Relaxed structures from a DFT study of CHCHC adsorbed on Si-terminated C49-TiSi2(021) (axes a < c < b)

They can include metastable forms and reference structures, such as a clean host or a free molecule. Learned potentials proposed many of the starting structures, and made any amorphous part.

A slab (C3H2Si60Ti30), relaxed in rev-vdW-DF2 with the first 50 atoms held:
95
Lattice="11.7086 0 0 -1.6479 11.592 0 0 0 25" pbc="T T F"
Si 1.822 2.099 6
Si 10.859 4.418 6
Si 8.188 6.736 6
Si 5.517 9.055 6
Si 2.845 11.373 6
Si 8.806 2.053 6.371
Si 6.135 4.371 6.371
Si 3.464 6.689 6.371
Si 0.793 9.008 6.371
Si 9.83 11.326 6.371
Ti 7.108 0.096 7.026
Ti 4.437 2.414 7.026
Ti 1.766 4.732 7.026
Ti -0.906 7.051 7.026
Ti 8.132 9.369 7.026
Ti 11.299 2.226 7.299
Ti 8.627 4.544 7.299
Ti 5.956 6.863 7.299
Ti 3.285 9.181 7.299
Ti 0.614 11.499 7.299
Si 9.6 0.269 7.954
Si 6.929 2.587 7.954
Si 4.258 4.906 7.954
Si 1.586 7.224 7.954
Si -1.085 9.543 7.954
Si 4.876 0.222 8.325
Si 2.205 2.541 8.325
Si -0.466 4.859 8.325
Si 8.571 7.177 8.325
Si 5.9 9.496 8.325
Si 0.732 0.844 9.162
Si 9.77 3.162 9.162
Si 7.098 5.481 9.162
Si 4.427 7.799 9.162
Si 1.756 10.117 9.162
Si 7.717 0.797 9.533
Si 5.045 3.115 9.533
Si 2.374 5.434 9.533
Si -0.297 7.752 9.533
Si 8.74 10.07 9.533
Ti 3.347 1.158 10.188
Ti 0.676 3.477 10.188
Ti 9.713 5.795 10.188
Ti 7.042 8.114 10.188
Ti 4.371 10.432 10.188
Ti 10.209 0.97 10.46
Ti 7.538 3.289 10.46
Ti 4.866 5.607 10.46
Ti 2.195 7.926 10.46
Ti -0.476 10.244 10.46
Si 5.84 1.339 11.139
Si 3.181 3.653 11.133
Si 0.503 5.976 11.138
Si 9.541 8.295 11.135
Si 6.868 10.613 11.135
Si 1.151 1.306 11.502
Si 10.145 3.604 11.477
Si 7.505 5.941 11.496
Si 4.838 8.277 11.519
Si 2.172 10.589 11.507
Si 8.687 1.938 12.33
Si 5.997 4.272 12.344
Si 0.717 8.881 12.34
Si 9.737 11.197 12.313
Si 3.389 6.604 12.363
Si 1.239 4.112 12.732
Si 3.919 1.829 12.815
Si 10.291 6.473 12.805
Si 7.635 8.794 12.813
Si 4.956 11.12 12.812
Ti 11.247 2.132 13.295
Ti 8.563 4.505 13.322
Ti 5.952 6.807 13.319
Ti 0.574 11.432 13.319
Ti 3.245 9.166 13.355
Ti 6.446 2.075 13.626
Ti 10.176 9.001 13.617
Ti 7.497 11.344 13.611
Ti 3.647 4.398 13.677
Ti 1.161 6.625 13.672
Si -0.644 4.585 14.235
Si 2.067 2.374 14.314
Si 4.795 0.141 14.361
Si 8.486 7.094 14.354
Si 5.849 9.451 14.374
Si 8.886 2.179 14.647
Si 9.928 11.411 14.627
Si 6.153 4.517 14.66
Si 0.913 9.082 14.655
Si 3.81 6.911 14.754
C 2.553 5.576 15.087
C 0.101 5.575 15.603
C 1.438 5.861 15.912
H -0.64 6.076 16.24
H 1.586 6.535 16.77

A slab (C3H2Si60Ti30), relaxed in rev-vdW-DF2 with the first 50 atoms held:
95
Lattice="11.7086 0 0 -1.6479 11.592 0 0 0 25" pbc="T T F"
Si 1.822 2.099 6
Si 10.859 4.418 6
Si 8.188 6.736 6
Si 5.517 9.055 6
Si 2.845 11.373 6
Si 8.806 2.053 6.371
Si 6.135 4.371 6.371
Si 3.464 6.689 6.371
Si 0.793 9.008 6.371
Si 9.83 11.326 6.371
Ti 7.108 0.096 7.026
Ti 4.437 2.414 7.026
Ti 1.766 4.732 7.026
Ti -0.906 7.051 7.026
Ti 8.132 9.369 7.026
Ti 11.299 2.226 7.299
Ti 8.627 4.544 7.299
Ti 5.956 6.863 7.299
Ti 3.285 9.181 7.299
Ti 0.614 11.499 7.299
Si 9.6 0.269 7.954
Si 6.929 2.587 7.954
Si 4.258 4.906 7.954
Si 1.586 7.224 7.954
Si -1.085 9.543 7.954
Si 4.876 0.222 8.325
Si 2.205 2.541 8.325
Si -0.466 4.859 8.325
Si 8.571 7.177 8.325
Si 5.9 9.496 8.325
Si 0.732 0.844 9.162
Si 9.77 3.162 9.162
Si 7.098 5.481 9.162
Si 4.427 7.799 9.162
Si 1.756 10.117 9.162
Si 7.717 0.797 9.533
Si 5.045 3.115 9.533
Si 2.374 5.434 9.533
Si -0.297 7.752 9.533
Si 8.74 10.07 9.533
Ti 3.347 1.158 10.188
Ti 0.676 3.477 10.188
Ti 9.713 5.795 10.188
Ti 7.042 8.114 10.188
Ti 4.371 10.432 10.188
Ti 10.209 0.97 10.46
Ti 7.538 3.289 10.46
Ti 4.866 5.607 10.46
Ti 2.195 7.926 10.46
Ti -0.476 10.244 10.46
Si 5.832 1.321 11.108
Si 3.171 3.659 11.127
Si 0.506 5.979 11.134
Si 9.533 8.302 11.142
Si 6.877 10.62 11.164
Si 1.126 1.307 11.501
Si 10.198 3.631 11.492
Si 7.487 5.959 11.516
Si 4.854 8.25 11.519
Si 2.164 10.594 11.514
Si 8.722 1.959 12.321
Si 3.384 6.559 12.329
Si 0.684 8.902 12.321
Si 6.067 4.234 12.394
Si 9.668 11.235 12.355
Si 3.906 1.837 12.782
Si 1.275 4.157 12.803
Si 10.323 6.507 12.816
Si 7.605 8.808 12.843
Si 4.927 11.047 12.758
Ti 11.276 2.187 13.323
Ti 8.651 4.566 13.266
Ti 3.226 9.087 13.316
Ti 0.536 11.452 13.319
Ti 5.932 6.779 13.411
Ti 6.478 1.964 13.553
Ti 3.794 4.349 13.584
Ti 1.153 6.7 13.612
Ti 10.15 9.048 13.629
Ti 7.304 11.435 13.808
Si 4.691 0.03 14.2
Si 2.113 2.445 14.341
Si -0.496 4.809 14.365
Si 8.525 7.135 14.376
Si 5.757 9.353 14.362
Si 0.867 9.103 14.636
Si 8.995 2.504 14.661
Si 3.577 6.734 14.658
Si 9.842 11.477 14.67
Si 6.624 4.383 14.798
C 7.827 1.182 15.165
C 5.983 2.845 15.645
C 6.63 1.57 15.829
H 5.002 2.935 16.13
H 6.088 0.839 16.45
